Relaxed crystal structures

Ti3Sn2O10 (P-421m), relaxed in r2SCAN:
{"group": "P-42_1m", "cell": {"a": 4.66, "c": 15.309}, "sites": [["Ti", "2c", 0, 0.5, 0.0483], ["Ti", "2c", 0, 0.5, 0.8571], ["Ti", "2c", 0, 0.5, 0.2391], ["Sn", "2c", 0, 0.5, 0.6584], ["Sn", "2c", 0, 0.5, 0.4462], ["O", "4e", 0.3056, 0.8056, 0.0475], ["O", "4e", 0.3058, 0.8058, 0.8561], ["O", "4e", 0.3007, 0.8007, 0.2371], ["O", "4e", 0.309, 0.809, 0.6609], ["O", "4e", 0.3062, 0.8062, 0.4473]]}
